Relaxed structures from a DFT study of Si on N's site at the inversion domain boundary of the type IDB* on (10-10) in AlN (P63mc)

They can include metastable forms and reference structures, such as a clean host or a free molecule. Learned potentials proposed many of the starting structures, and made any amorphous part.

A guest at one site (Al168N167Si, charge -1), relaxed in r2SCAN:
336
Lattice="9.3213 0 0 0 9.9579 0 0 0 37.7299" pbc="T T T"
N 3.149 3.048 0.73
N 9.278 3.048 0.73
N 3.147 8.032 0.822
N 6.214 8.024 0.845
N 9.281 8.032 0.822
Al 3.142 9.909 0.818
Al 9.285 9.909 0.818
N 6.214 3.035 0.852
Al 6.214 4.927 0.87
Al 0.021 4.952 0.862
Al 3.085 4.952 0.862
Al 6.214 9.934 0.861
Al 1.553 2.347 1.469
N 1.553 0.454 1.641
N 1.553 5.684 1.686
Al 1.553 7.559 1.726
N 4.66 0.567 1.757
N 7.768 0.567 1.757
Al 4.637 2.475 1.773
Al 7.791 2.475 1.773
N 4.655 5.519 1.76
N 7.773 5.519 1.76
Al 4.666 7.421 1.754
Al 7.761 7.421 1.754
Si 1.553 3.065 3.542
N 4.692 8.033 3.533
N 7.735 8.033 3.533
Al 1.553 0.158 3.558
N 4.732 3.054 3.58
N 7.695 3.054 3.58
Al 4.64 4.956 3.58
Al 7.787 4.956 3.58
Al 1.553 5.302 3.559
N 1.553 8.1 3.553
Al 4.693 9.909 3.552
Al 7.735 9.909 3.552
N 3.19 0.452 4.525
N 9.238 0.452 4.525
N 6.214 0.559 4.483
Al 6.214 2.457 4.481
N 6.214 5.533 4.472
N 3.158 5.686 4.499
N 9.269 5.686 4.499
Al 6.214 7.418 4.452
Al 3.127 7.557 4.469
Al 9.3 7.557 4.469
Al 3.323 2.344 4.605
Al 9.104 2.344 4.605
Al 3.114 4.949 6.242
Al 9.313 4.949 6.242
N 6.214 3.045 6.299
Al 6.214 4.941 6.267
N -0.001 8.035 6.311
N 3.107 8.035 6.311
N 6.214 8.027 6.26
Al 3.119 9.901 6.32
Al 6.214 9.915 6.277
Al 9.308 9.901 6.32
N 3.176 3.057 6.366
N 9.251 3.057 6.366
N 1.553 0.557 7.146
Al 1.553 2.482 7.111
N 1.553 5.502 7.135
N 4.667 5.522 7.149
N 7.761 5.522 7.149
Al 1.553 7.419 7.133
Al 4.666 7.431 7.134
Al 7.762 7.431 7.134
N 4.676 0.539 7.181
N 7.751 0.539 7.181
Al 4.693 2.464 7.207
Al 7.735 2.464 7.207
Al 1.553 0.648 9.015
Al 4.666 0.618 9.046
Al 7.761 0.618 9.046
N 1.553 2.559 9.028
Al 1.553 5.593 9.007
Al 4.662 5.609 9.016
Al 7.766 5.609 9.016
N 1.553 7.513 9.025
N 4.663 7.529 9.029
N 7.765 7.529 9.029
N 4.674 2.535 9.082
N 7.753 2.535 9.082
N 0.007 0.041 9.9
N 3.099 0.041 9.9
N 6.214 0.032 9.923
Al 0.001 3.133 9.885
Al 3.105 3.133 9.885
Al 6.214 3.137 9.921
N 3.109 5.021 9.895
N 6.214 5.025 9.905
N 9.319 5.021 9.895
Al 0.003 8.108 9.873
Al 3.103 8.108 9.873
Al 6.214 8.105 9.886
Al 0.002 0.644 11.685
Al 3.104 0.644 11.685
Al 6.214 0.644 11.698
N 0.002 2.54 11.697
N 3.104 2.54 11.697
N 6.214 2.54 11.719
Al 0 5.623 11.678
Al 3.106 5.623 11.678
Al 6.214 5.624 11.687
N 0 7.52 11.687
N 3.106 7.52 11.687
N 6.214 7.517 11.696
N 1.553 0.05 12.585
N 4.657 0.051 12.587
N 7.771 0.051 12.587
Al 1.553 3.131 12.576
Al 4.655 3.131 12.582
Al 7.772 3.131 12.582
N 1.553 5.032 12.58
N 4.658 5.031 12.583
N 7.77 5.031 12.583
Al 1.553 8.108 12.57
Al 4.658 8.109 12.572
Al 7.769 8.109 12.572
Al 1.553 0.644 14.367
Al 4.658 0.644 14.369
Al 7.769 0.644 14.369
N 1.553 2.543 14.378
N 4.658 2.542 14.382
N 7.77 2.542 14.382
Al 1.553 5.623 14.364
Al 4.659 5.623 14.366
Al 7.768 5.623 14.366
N 1.553 7.522 14.373
N 4.659 7.522 14.375
N 7.768 7.522 14.375
N 0.001 0.053 15.269
N 3.106 0.053 15.269
N 6.214 0.054 15.267
Al 0.001 3.134 15.263
Al 3.105 3.134 15.263
Al 6.214 3.134 15.262
N 0 5.033 15.267
N 3.106 5.033 15.267
N 6.214 5.033 15.266
Al 0 8.112 15.259
Al 3.106 8.112 15.259
Al 6.214 8.112 15.259
Al 0 0.645 17.052
Al 3.106 0.645 17.052
Al 6.214 0.645 17.052
N 0 2.544 17.06
N 3.106 2.544 17.06
N 6.214 2.544 17.059
Al 0 5.624 17.051
Al 3.106 5.624 17.051
Al 6.214 5.624 17.05
N 0 7.523 17.057
N 3.106 7.523 17.057
N 6.214 7.523 17.057
N 4.66 0.055 17.95
N 7.767 0.055 17.95
Al 1.553 3.135 17.947
Al 4.66 3.135 17.946
Al 7.767 3.135 17.946
N 1.553 5.034 17.95
N 4.66 5.034 17.949
N 7.767 5.034 17.949
Al 1.553 8.114 17.945
Al 4.66 8.114 17.945
Al 7.767 8.114 17.945
N 1.553 0.055 17.951
Al 1.553 0.645 19.737
Al 4.66 0.645 19.737
Al 7.767 0.645 19.737
N 1.553 2.545 19.741
N 4.66 2.545 19.741
N 7.767 2.545 19.741
Al 1.553 5.625 19.737
Al 4.66 5.624 19.736
Al 7.767 5.624 19.736
N 1.553 7.524 19.74
N 4.66 7.524 19.74
N 7.767 7.524 19.74
N -0.001 0.055 20.632
N 3.107 0.055 20.632
N 6.214 0.055 20.632
Al -0.001 3.135 20.63
Al 3.107 3.135 20.63
Al 6.214 3.135 20.63
N -0.001 5.034 20.631
N 3.107 5.034 20.631
N 6.214 5.034 20.631
Al -0.001 8.114 20.63
Al 3.107 8.114 20.63
Al 6.214 8.114 20.63
Al -0.001 0.643 22.423
Al 3.107 0.643 22.423
Al 6.214 0.643 22.423
N -0.001 2.544 22.422
N 3.107 2.544 22.422
N 6.214 2.544 22.422
Al -0.001 5.622 22.423
Al 3.107 5.622 22.423
Al 6.214 5.622 22.423
N -0.001 7.523 22.422
N 3.107 7.523 22.422
N 6.214 7.523 22.422
N 1.553 0.054 23.314
N 4.66 0.054 23.314
N 7.767 0.054 23.314
Al 1.553 3.137 23.31
Al 4.66 3.137 23.31
Al 7.767 3.137 23.31
N 1.553 5.033 23.313
N 4.66 5.033 23.314
N 7.767 5.033 23.314
Al 1.553 8.115 23.31
Al 4.66 8.115 23.31
Al 7.767 8.115 23.31
Al 1.553 0.645 25.113
Al 4.66 0.645 25.114
Al 7.767 0.645 25.114
N 1.553 2.534 25.1
N 4.66 2.534 25.101
N 7.767 2.534 25.101
Al 1.553 5.625 25.113
Al 4.66 5.625 25.114
Al 7.767 5.625 25.114
N 1.553 7.513 25.101
N 4.66 7.513 25.101
N 7.767 7.513 25.101
N 0 0.06 25.97
N 3.106 0.06 25.97
N 6.214 0.06 25.97
Al 0 3.121 25.968
Al 3.106 3.121 25.968
Al 6.214 3.121 25.967
N 0 5.04 25.97
N 3.106 5.04 25.97
N 6.214 5.04 25.97
Al 0 8.099 25.969
Al 3.106 8.099 25.969
Al 6.214 8.099 25.969
N 0 3.02 27.84
N 3.106 3.02 27.84
N 6.214 3.02 27.839
N 0 7.999 27.842
N 3.106 7.999 27.842
N 6.214 7.999 27.842
Al 0 4.94 27.853
Al 3.106 4.94 27.853
Al 6.214 4.94 27.853
Al 0 9.919 27.852
Al 3.106 9.919 27.852
Al 6.214 9.919 27.852
N 1.553 0.548 28.711
N 4.66 0.548 28.709
N 7.768 0.548 28.709
Al 1.553 2.437 28.707
Al 4.659 2.437 28.704
Al 7.768 2.437 28.704
N 1.553 5.527 28.712
N 4.66 5.527 28.711
N 7.768 5.527 28.711
Al 1.553 7.416 28.71
Al 4.66 7.416 28.709
Al 7.768 7.416 28.709
N 1.553 3.031 30.496
N 4.659 3.032 30.492
N 7.769 3.032 30.492
Al 1.553 4.928 30.515
Al 4.66 4.928 30.512
Al 7.768 4.928 30.512
N 1.553 8.01 30.501
N 4.659 8.01 30.499
N 7.768 8.01 30.499
Al 1.553 9.906 30.513
Al 4.659 9.905 30.51
Al 7.768 9.905 30.51
N 3.107 0.542 31.39
N 6.214 0.542 31.385
N 9.32 0.542 31.39
Al 3.108 2.443 31.394
Al 6.214 2.443 31.386
Al 9.32 2.443 31.394
N 3.107 5.522 31.394
N 6.214 5.523 31.39
N 9.32 5.522 31.394
Al 0 7.422 31.403
Al 3.107 7.422 31.403
Al 6.214 7.421 31.399
N 3.11 3.034 33.175
N 6.214 3.037 33.16
N 9.318 3.034 33.175
Al 3.108 4.934 33.198
Al 6.214 4.934 33.193
Al 9.32 4.934 33.198
N -0.001 8.013 33.187
N 3.107 8.013 33.187
N 6.214 8.012 33.181
Al 3.108 9.911 33.194
Al 6.214 9.909 33.186
Al 9.32 9.911 33.194
N 1.553 0.544 34.072
N 4.665 0.545 34.07
N 7.762 0.545 34.07
Al 1.553 2.444 34.071
Al 4.671 2.446 34.069
Al 7.756 2.446 34.069
N 1.553 5.527 34.078
N 4.663 5.526 34.079
N 7.765 5.526 34.079
Al 1.553 7.425 34.096
Al 4.663 7.423 34.091
Al 7.765 7.423 34.091
N 1.553 3.037 35.844
N 4.686 3.043 35.837
N 7.742 3.043 35.837
Al 1.553 4.94 35.887
Al 4.665 4.939 35.889
Al 7.763 4.939 35.889
N 1.553 8.018 35.879
N 4.667 8.015 35.87
N 7.761 8.015 35.87
Al 1.553 9.917 35.882
Al 4.67 9.913 35.875
Al 7.758 9.913 35.875
N 3.119 0.553 36.744
N 9.309 0.553 36.744
Al 3.136 2.454 36.713
Al 9.291 2.454 36.713
N 6.214 0.55 36.777
Al 6.214 2.455 36.791
N 3.11 5.531 36.766
N 6.214 5.527 36.789
N 9.318 5.531 36.766
Al 3.112 7.423 36.781
Al 6.214 7.428 36.792
Al 9.315 7.423 36.781

A guest at one site (Al168N167Si, charge -1), relaxed in r2SCAN:
336
Lattice="9.3213 0 0 0 9.9579 0 0 0 37.7299" pbc="T T T"
Si 9.32 3.067 0.844
N 3.138 8.035 0.842
N 6.182 8.035 0.842
Al -0.001 0.161 0.863
N 3.179 3.057 0.887
N 6.14 3.057 0.887
Al 3.086 4.958 0.888
Al 6.233 4.958 0.888
Al -0.001 5.305 0.866
N 9.32 8.103 0.861
Al 3.139 9.911 0.858
Al 6.181 9.911 0.858
N 1.635 0.458 1.832
N 7.684 0.458 1.832
N 4.66 0.562 1.789
Al 4.66 2.463 1.792
N 4.66 5.537 1.783
N 1.605 5.688 1.808
N 7.715 5.688 1.808
Al 4.66 7.424 1.766
Al 1.573 7.561 1.782
Al 7.746 7.561 1.782
Al 1.768 2.353 1.914
Al 7.551 2.353 1.914
Al 1.559 4.957 3.548
Al 7.76 4.957 3.548
N 4.66 3.041 3.608
Al 4.66 4.949 3.574
N 1.554 8.034 3.621
N 4.66 8.024 3.573
N 7.765 8.034 3.62
Al 1.565 9.91 3.621
Al 4.66 9.923 3.579
Al 7.755 9.91 3.621
N 1.621 3.051 3.674
N 7.699 3.051 3.674
Al 9.32 2.467 4.446
N 3.122 0.553 4.512
N 6.197 0.553 4.512
N 9.32 0.566 4.486
Al 3.138 2.45 4.537
Al 6.182 2.45 4.537
N 3.112 5.534 4.489
N 6.207 5.534 4.489
N 9.32 5.52 4.469
Al 3.111 7.423 4.469
Al 6.209 7.423 4.469
Al 9.32 7.417 4.468
N 9.32 3.043 6.279
N 3.121 3.05 6.327
N 6.199 3.05 6.327
Al 3.108 4.938 6.275
Al 6.211 4.938 6.275
Al 9.32 4.929 6.26
N 3.11 8.022 6.281
N 6.209 8.022 6.281
N 9.32 8.026 6.276
Al 3.112 9.908 6.292
Al 6.207 9.908 6.292
Al 9.32 9.919 6.273
Al 1.549 2.459 7.139
Al 7.771 2.459 7.139
N 1.549 5.517 7.143
N 7.77 5.517 7.143
Al 1.552 7.435 7.129
Al 4.66 7.434 7.138
Al 7.768 7.435 7.129
N 1.553 0.536 7.153
N 4.66 0.534 7.173
N 7.767 0.536 7.153
Al 4.66 2.456 7.178
N 4.66 5.521 7.153
Al 1.552 0.632 9.02
Al 4.66 0.626 9.037
Al 7.768 0.632 9.02
N 1.551 2.55 9.03
N 7.768 2.55 9.03
Al 1.551 5.611 9.012
Al 4.66 5.613 9.019
Al 7.768 5.611 9.012
N 1.553 7.53 9.021
N 4.66 7.533 9.028
N 7.767 7.53 9.021
N 4.66 2.544 9.056
N 3.102 0.044 9.901
N 6.217 0.044 9.901
N 9.32 0.045 9.896
Al 3.102 3.137 9.883
Al 6.217 3.137 9.883
Al 9.32 3.137 9.878
N 3.104 5.026 9.893
N 6.215 5.026 9.893
N 9.32 5.026 9.891
Al 3.104 8.114 9.876
Al 6.215 8.114 9.876
Al 9.32 8.115 9.872
Al 3.104 0.649 11.683
Al 6.215 0.649 11.683
Al 9.32 0.648 11.679
N 3.104 2.545 11.69
N 6.216 2.545 11.69
N 9.32 2.545 11.686
Al 3.105 5.627 11.678
Al 6.214 5.627 11.678
Al 9.32 5.628 11.676
N 3.105 7.523 11.684
N 6.214 7.523 11.684
N 9.32 7.524 11.681
N 1.551 0.056 12.577
N 4.66 0.056 12.576
N 7.768 0.056 12.577
Al 1.551 3.135 12.57
Al 4.66 3.135 12.568
Al 7.768 3.135 12.57
N 1.552 5.035 12.574
N 4.66 5.035 12.573
N 7.768 5.035 12.574
Al 1.552 8.113 12.566
Al 4.66 8.113 12.566
Al 7.768 8.113 12.566
Al 1.552 0.648 14.361
Al 4.66 0.648 14.361
Al 7.767 0.648 14.361
N 1.552 2.547 14.368
N 4.66 2.547 14.367
N 7.767 2.547 14.368
Al 1.552 5.628 14.359
Al 4.66 5.627 14.359
Al 7.767 5.628 14.359
N 1.552 7.526 14.366
N 4.66 7.526 14.365
N 7.767 7.526 14.366
N 3.106 0.058 15.258
N 6.213 0.058 15.258
N 9.32 0.058 15.259
Al 3.106 3.138 15.254
Al 6.213 3.138 15.254
Al 9.32 3.138 15.255
N 3.106 5.037 15.257
N 6.213 5.037 15.257
N 9.32 5.037 15.257
Al 3.106 8.117 15.253
Al 6.213 8.117 15.253
Al 9.32 8.117 15.253
Al 3.106 0.649 17.045
Al 6.213 0.649 17.045
Al 9.32 0.649 17.045
N 3.106 2.548 17.048
N 6.213 2.548 17.048
N 9.32 2.548 17.049
Al 3.106 5.628 17.044
Al 6.213 5.628 17.044
Al 9.32 5.628 17.044
N 3.106 7.527 17.048
N 6.213 7.527 17.048
N 9.32 7.527 17.048
N 1.553 0.059 17.94
N 4.66 0.059 17.94
N 7.767 0.059 17.94
Al 1.553 3.139 17.939
Al 4.66 3.139 17.938
Al 7.767 3.139 17.939
N 1.553 5.038 17.939
N 4.66 5.038 17.939
N 7.767 5.038 17.939
Al 1.553 8.118 17.938
Al 4.66 8.118 17.938
Al 7.767 8.118 17.938
Al 1.553 0.649 19.73
Al 4.66 0.649 19.73
Al 7.767 0.649 19.73
N 1.553 2.548 19.73
N 4.66 2.548 19.73
N 7.767 2.548 19.73
Al 1.553 5.628 19.729
Al 4.66 5.628 19.729
Al 7.767 5.628 19.729
N 1.553 7.527 19.73
N 4.66 7.527 19.73
N 7.767 7.527 19.73
N 3.106 0.058 20.621
N 6.213 0.058 20.621
N 9.32 0.058 20.621
Al 3.106 3.139 20.622
Al 6.213 3.139 20.622
Al 9.32 3.139 20.622
N 3.106 5.037 20.621
N 6.213 5.037 20.621
N 9.32 5.037 20.621
Al 3.106 8.118 20.623
Al 6.213 8.118 20.623
Al 9.32 8.118 20.622
Al 3.106 0.646 22.416
Al 6.213 0.646 22.416
Al 9.32 0.646 22.416
N 3.106 2.547 22.411
N 6.213 2.547 22.411
N 9.32 2.547 22.411
Al 3.106 5.625 22.416
Al 6.213 5.625 22.416
Al 9.32 5.626 22.416
N 3.106 7.526 22.412
N 6.213 7.526 22.412
N 9.32 7.526 22.412
N 1.552 0.057 23.303
N 4.66 0.057 23.303
N 7.767 0.057 23.303
Al 1.552 3.139 23.302
Al 4.66 3.139 23.302
Al 7.767 3.139 23.302
N 1.552 5.036 23.303
N 4.66 5.036 23.303
N 7.767 5.036 23.303
Al 1.552 8.118 23.303
Al 4.66 8.118 23.303
Al 7.767 8.118 23.303
Al 1.552 0.648 25.106
Al 4.66 0.648 25.106
Al 7.767 0.648 25.106
N 1.552 2.537 25.089
N 4.66 2.537 25.089
N 7.767 2.537 25.089
Al 1.552 5.627 25.106
Al 4.66 5.628 25.106
Al 7.767 5.627 25.106
N 1.552 7.516 25.091
N 4.66 7.516 25.091
N 7.767 7.516 25.091
N 3.106 0.062 25.959
N 6.214 0.062 25.959
N 9.32 0.062 25.961
Al 3.105 3.124 25.957
Al 6.214 3.124 25.957
Al 9.32 3.124 25.96
N 3.106 5.043 25.959
N 6.213 5.043 25.959
N 9.32 5.043 25.961
Al 3.106 8.1 25.962
Al 6.214 8.1 25.962
Al 9.32 8.101 25.964
N 3.105 3.022 27.825
N 6.215 3.022 27.825
N 9.32 3.022 27.83
Al 3.106 4.943 27.845
Al 6.214 4.943 27.845
Al 9.32 4.943 27.848
N 3.105 8.001 27.833
N 6.214 8.001 27.833
N 9.32 8.001 27.835
Al 3.105 9.92 27.844
Al 6.214 9.92 27.844
Al 9.32 9.921 27.847
N 1.553 0.55 28.701
N 4.66 0.55 28.695
N 7.766 0.55 28.701
Al 1.553 2.44 28.697
Al 4.66 2.439 28.688
Al 7.766 2.44 28.697
N 1.553 5.53 28.704
N 4.66 5.53 28.699
N 7.766 5.53 28.704
Al 1.552 7.419 28.706
Al 4.66 7.418 28.701
Al 7.767 7.419 28.706
N 1.556 3.035 30.482
N 4.66 3.038 30.467
N 7.764 3.035 30.482
Al 1.554 4.933 30.51
Al 4.66 4.933 30.505
Al 7.765 4.933 30.511
N 1.553 8.014 30.495
N 4.66 8.013 30.488
N 7.766 8.014 30.495
Al 1.554 9.91 30.507
Al 4.66 9.907 30.498
Al 7.766 9.91 30.507
N 3.111 0.546 31.377
N 6.208 0.546 31.377
N 9.32 0.546 31.38
Al 3.117 2.448 31.375
Al 6.202 2.448 31.375
Al 9.32 2.447 31.377
N 3.109 5.528 31.387
N 6.21 5.528 31.387
N 9.32 5.528 31.386
Al 3.109 7.426 31.397
Al 6.211 7.426 31.397
Al 9.32 7.428 31.402
N 3.132 3.045 33.144
N 6.187 3.045 33.144
N 9.32 3.039 33.151
Al 3.11 4.941 33.197
Al 6.209 4.941 33.197
Al 9.32 4.941 33.195
N 3.113 8.017 33.178
N 6.207 8.017 33.178
N 9.32 8.02 33.186
Al 3.116 9.915 33.183
Al 6.204 9.915 33.183
Al 9.32 9.918 33.19
Al 1.583 2.456 34.019
Al 7.737 2.456 34.019
N 1.565 0.555 34.051
N 4.66 0.552 34.084
N 7.755 0.555 34.051
Al 4.66 2.458 34.098
N 1.556 5.533 34.074
N 4.66 5.529 34.096
N 7.764 5.533 34.074
Al 1.558 7.426 34.089
Al 4.66 7.43 34.1
Al 7.761 7.426 34.089
N 1.596 3.051 35.765
N 7.723 3.051 35.765
N 4.66 3.037 35.889
Al 4.66 4.929 35.908
Al 1.531 4.954 35.9
Al 7.788 4.954 35.9
N 1.593 8.035 35.86
N 4.66 8.027 35.883
N 7.726 8.035 35.86
Al 1.589 9.911 35.855
Al 4.66 9.937 35.898
Al 7.731 9.911 35.855
Al 9.32 2.35 36.503
N 9.32 0.457 36.677
N 9.32 5.688 36.724
N 3.106 0.57 36.794
N 6.214 0.57 36.794
Al 3.083 2.478 36.811
Al 6.236 2.478 36.811
N 3.101 5.522 36.799
N 6.218 5.522 36.799
Al 3.112 7.424 36.792
Al 6.207 7.424 36.792
Al 9.32 7.562 36.764

A guest at one site (Al168N167Si, charge -1), relaxed in r2SCAN:
336
Lattice="9.3213 0 0 0 9.9579 0 0 0 37.7299" pbc="T T T"
N 0 3.044 0.854
N 3.107 3.044 0.855
N 6.214 3.044 0.855
Al 0 4.943 0.857
Al 3.107 4.943 0.858
Al 6.214 4.943 0.858
N 0 8.023 0.855
N 3.107 8.023 0.856
N 6.214 8.023 0.856
Al 0 9.922 0.857
Al 3.107 9.922 0.858
Al 6.214 9.922 0.858
N 1.553 0.555 1.746
N 4.66 0.555 1.746
N 7.768 0.555 1.746
Al 1.553 2.454 1.75
Al 4.66 2.454 1.749
Al 7.768 2.454 1.75
N 1.553 5.534 1.747
N 4.66 5.534 1.747
N 7.768 5.534 1.747
Al 1.553 7.433 1.751
Al 4.66 7.433 1.751
Al 7.768 7.433 1.751
N 1.552 3.046 3.535
N 4.66 3.046 3.535
N 7.768 3.046 3.535
Al 1.553 4.946 3.544
Al 4.66 4.946 3.544
Al 7.768 4.946 3.544
N 1.553 8.025 3.538
N 4.66 8.025 3.538
N 7.768 8.025 3.538
Al 1.553 9.925 3.544
Al 4.66 9.925 3.544
Al 7.768 9.925 3.544
N 0 0.557 4.43
N 3.106 0.557 4.428
N 6.214 0.557 4.428
Al 0 2.453 4.43
Al 3.106 2.453 4.427
Al 6.215 2.453 4.427
N 0 5.536 4.43
N 3.106 5.536 4.428
N 6.214 5.536 4.428
Al 0 7.432 4.433
Al 3.106 7.432 4.431
Al 6.214 7.432 4.431
N 0 3.056 6.215
N 3.106 3.056 6.211
N 6.215 3.056 6.211
Al 0 4.945 6.237
Al 3.106 4.945 6.234
Al 6.214 4.945 6.234
N 0 8.034 6.219
N 3.105 8.034 6.217
N 6.215 8.034 6.217
Al 0 9.923 6.237
Al 3.106 9.922 6.234
Al 6.215 9.922 6.234
N 1.554 0.549 7.088
N 4.66 0.547 7.082
N 7.767 0.549 7.088
Al 1.554 2.468 7.086
Al 4.66 2.466 7.077
Al 7.766 2.468 7.086
N 1.554 5.531 7.088
N 4.66 5.533 7.082
N 7.767 5.531 7.088
Al 1.553 7.45 7.094
Al 4.66 7.452 7.089
Al 7.767 7.45 7.094
N 4.66 2.57 8.936
Al 1.554 0.65 8.978
Al 4.66 0.651 8.973
Al 7.766 0.65 8.978
N 1.556 2.572 8.952
N 7.764 2.572 8.952
Al 1.554 5.631 8.977
Al 4.66 5.633 8.968
Al 7.766 5.631 8.977
N 1.553 7.55 8.964
N 7.767 7.55 8.964
N 4.66 7.551 8.957
N 0 0.062 9.831
N 3.11 0.063 9.832
N 6.211 0.063 9.832
Al 0 3.154 9.815
Al 3.117 3.153 9.813
Al 6.203 3.153 9.813
N 0 5.044 9.827
N 3.112 5.043 9.824
N 6.209 5.043 9.824
Al 0 8.131 9.84
Al 3.109 8.133 9.835
Al 6.211 8.133 9.835
Al 0 0.658 11.643
Al 3.111 0.658 11.645
Al 6.209 0.658 11.645
N 0 2.558 11.594
N 3.133 2.552 11.586
N 6.188 2.552 11.586
Al 0 5.639 11.638
Al 3.116 5.643 11.631
Al 6.204 5.643 11.631
N 0 7.535 11.629
N 3.113 7.538 11.621
N 6.207 7.538 11.621
N 1.556 0.063 12.517
N 4.66 0.067 12.54
N 7.764 0.063 12.517
Al 1.583 3.139 12.461
Al 4.66 3.137 12.54
Al 7.737 3.139 12.461
N 1.565 5.041 12.494
N 4.66 5.044 12.528
N 7.755 5.041 12.494
Al 1.559 8.127 12.531
Al 4.66 8.123 12.542
Al 7.762 8.127 12.531
N 1.597 2.544 14.208
N 7.723 2.544 14.208
Al 1.532 0.642 14.344
Al 7.789 0.642 14.344
N 4.66 2.558 14.332
Al 1.589 5.643 14.299
Al 4.66 5.617 14.342
Al 7.731 5.643 14.299
N 1.594 7.519 14.303
N 4.66 7.527 14.326
N 7.727 7.519 14.303
Al 4.66 0.666 14.352
Al 0 3.245 14.944
N 0 5.138 15.12
N 3.101 0.074 15.242
N 6.219 0.074 15.242
N 3.106 5.025 15.237
N 6.214 5.025 15.237
Al 0 7.991 15.208
Al 3.113 8.129 15.236
Al 6.208 8.129 15.236
N 0 9.865 15.167
Al 3.083 3.117 15.254
Al 6.237 3.117 15.254
Al 0 0.291 17.039
Si 0 2.529 17.015
Al 0 5.432 17.036
Al 3.139 5.641 17.031
Al 6.182 5.641 17.031
N 0 7.448 17.034
N 3.138 7.517 17.015
N 6.182 7.517 17.015
Al 3.087 0.636 17.061
Al 6.233 0.636 17.061
N 3.18 2.537 17.06
N 6.141 2.537 17.06
Al 4.66 8.128 17.94
N 4.66 0.057 17.956
Al 4.66 3.131 17.965
N 4.66 5.032 17.962
N 1.636 5.135 18.005
N 7.685 5.135 18.005
Al 1.574 7.991 17.955
Al 7.747 7.991 17.955
N 1.605 9.864 17.982
N 7.715 9.864 17.982
Al 1.769 3.24 18.087
Al 7.552 3.24 18.087
Al 1.56 0.637 19.72
Al 4.66 0.646 19.746
Al 7.76 0.637 19.72
N 4.66 7.528 19.746
N 1.621 2.542 19.846
N 7.7 2.542 19.846
N 4.66 2.552 19.78
Al 1.565 5.642 19.792
Al 4.66 5.629 19.75
Al 7.755 5.642 19.792
N 1.555 7.517 19.793
N 7.766 7.517 19.793
N 0 0.072 20.643
Al 0 3.123 20.624
Al 0 8.131 20.647
Al 3.111 8.125 20.647
Al 6.209 8.125 20.647
N 3.113 0.059 20.662
N 6.208 0.059 20.662
Al 3.138 3.14 20.713
Al 6.183 3.14 20.713
N 0 5.026 20.658
N 3.123 5.039 20.684
N 6.198 5.039 20.684
Al 3.109 0.65 22.445
Al 6.212 0.65 22.445
Al 0 0.659 22.43
Al 0 5.626 22.441
N 3.121 2.549 22.501
N 6.199 2.549 22.501
N 0 2.556 22.455
Al 3.113 5.637 22.459
Al 6.208 5.637 22.459
N 0 7.531 22.453
N 3.111 7.535 22.457
N 6.21 7.535 22.457
N 1.55 0.066 23.344
N 7.77 0.066 23.344
Al 1.55 3.147 23.336
Al 7.771 3.147 23.336
Al 1.552 8.128 23.328
Al 4.66 8.13 23.337
Al 7.768 8.128 23.328
N 4.66 0.063 23.356
Al 4.66 3.151 23.375
N 1.553 5.045 23.352
N 4.66 5.047 23.369
N 7.767 5.045 23.352
Al 1.552 0.662 25.132
Al 4.66 0.661 25.141
Al 7.769 0.662 25.132
N 1.551 2.551 25.145
N 7.769 2.551 25.145
Al 1.552 5.641 25.138
Al 7.768 5.641 25.138
N 1.553 7.53 25.136
N 4.66 7.531 25.144
N 7.767 7.53 25.136
N 4.66 2.548 25.168
Al 4.66 5.644 25.151
N 0 0.079 26.006
N 3.104 0.079 26.008
N 6.217 0.079 26.008
Al 0 3.139 25.998
Al 3.102 3.138 26.004
Al 6.218 3.138 26.004
N 0 5.06 26.011
N 3.104 5.059 26.014
N 6.217 5.059 26.014
Al 0 8.118 25.991
Al 3.105 8.119 25.994
Al 6.216 8.119 25.994
N 0 3.042 27.885
N 3.105 3.043 27.889
N 6.216 3.043 27.889
Al 0 4.961 27.88
Al 3.105 4.961 27.883
Al 6.215 4.961 27.883
N 0 8.02 27.879
N 3.106 8.02 27.881
N 6.214 8.02 27.881
Al 0 9.939 27.875
Al 3.106 9.939 27.877
Al 6.215 9.939 27.877
N 4.66 0.567 28.749
Al 1.552 2.456 28.737
Al 4.66 2.456 28.736
Al 7.769 2.456 28.737
Al 1.553 7.436 28.734
Al 4.66 7.436 28.733
Al 7.768 7.436 28.734
N 1.552 0.567 28.751
N 7.768 0.567 28.751
N 1.552 5.547 28.753
N 4.66 5.547 28.753
N 7.768 5.547 28.753
N 1.553 3.047 30.541
N 4.66 3.047 30.541
N 7.768 3.047 30.541
Al 1.553 4.944 30.539
Al 4.66 4.943 30.538
Al 7.768 4.944 30.539
N 1.553 8.026 30.539
N 4.66 8.026 30.538
N 7.768 8.026 30.539
Al 1.553 9.922 30.537
Al 4.66 9.923 30.536
Al 7.768 9.922 30.537
N 0 0.557 31.43
N 3.107 0.557 31.43
N 6.214 0.557 31.43
Al 0 2.457 31.427
Al 3.107 2.457 31.425
Al 6.214 2.457 31.425
N 0 5.536 31.432
N 3.107 5.536 31.431
N 6.214 5.536 31.431
Al 0 7.436 31.425
Al 3.107 7.436 31.424
Al 6.214 7.436 31.424
N 0 3.045 33.222
N 3.107 3.045 33.222
N 6.214 3.045 33.222
Al 0 4.944 33.219
Al 3.107 4.944 33.218
Al 6.214 4.944 33.218
N 0 8.024 33.221
N 3.107 8.024 33.221
N 6.214 8.024 33.221
Al 0 9.923 33.218
Al 3.107 9.923 33.217
Al 6.214 9.923 33.217
N 1.553 0.555 34.112
N 4.66 0.555 34.112
N 7.767 0.555 34.112
Al 1.553 2.454 34.111
Al 4.66 2.454 34.111
Al 7.767 2.454 34.111
N 1.553 5.534 34.113
N 4.66 5.534 34.113
N 7.767 5.534 34.113
Al 1.553 7.433 34.111
Al 4.66 7.433 34.111
Al 7.767 7.433 34.111
N 1.553 3.044 35.903
N 4.66 3.044 35.903
N 7.767 3.044 35.903
Al 1.553 4.943 35.903
Al 4.66 4.943 35.903
Al 7.767 4.943 35.903
N 1.553 8.023 35.903
N 4.66 8.023 35.903
N 7.767 8.023 35.903
Al 1.553 9.922 35.902
Al 4.66 9.922 35.902
Al 7.767 9.922 35.902
N 0 0.554 36.794
N 3.107 0.554 36.794
N 6.214 0.554 36.794
Al 0 2.453 36.796
Al 3.107 2.453 36.796
Al 6.214 2.453 36.796
N 0 5.533 36.794
N 3.107 5.533 36.795
N 6.214 5.533 36.795
Al 0 7.432 36.796
Al 3.107 7.432 36.796
Al 6.214 7.432 36.796
